Relaxed crystal structures

HgAs2 (Pna21), relaxed in r2SCAN+rVV10:
{"group": "Pna2_1", "cell": {"a": 10.29, "b": 5.741, "c": 5.487}, "sites": [["Hg", "4a", 0.158, 0.1285, 0.26], ["As", "4a", 0.1281, 0.4312, 0.6158], ["As", "4a", 0.9882, 0.2536, 0.9258]]}

CoAs3 (Im-3), relaxed in r2SCAN+rVV10:
{"group": "Im-3", "cell": {"a": 8.175}, "sites": [["Co", "8c", 0.25, 0.25, 0.25], ["As", "24g", 0, 0.3416, 0.1508]]}
